Relaxed crystal structures

CaSiF6 (P312), relaxed in r2SCAN:
{"group": "P312", "cell": {"a": 4.977, "c": 4.716}, "sites": [["Si", "1a", 0, 0, 0], ["Ca", "1d", "1/3", "2/3", 0.5], ["F", "6l", 0.276, 0.2781, 0.2085]]}

Y(BF4)F2 (I-4), relaxed in r2SCAN:
{"group": "I-4", "cell": {"a": 4.315, "c": 11.569}, "sites": [["Y", "2a", 0, 0, 0], ["B", "2d", 0, 0.5, 0.75], ["F", "4f", 0, 0.5, 0.0314], ["F", "8g", 0.266, 0.1193, 0.1794]]}

BeThF6 (I-4), relaxed in r2SCAN:
{"group": "I-4", "cell": {"a": 4.636, "c": 11.544}, "sites": [["Th", "2a", 0, 0, 0], ["Be", "2d", 0, 0.5, 0.75], ["F", "4f", 0, 0.5, 0.0337], ["F", "8g", 0.2559, 0.1028, 0.1693]]}
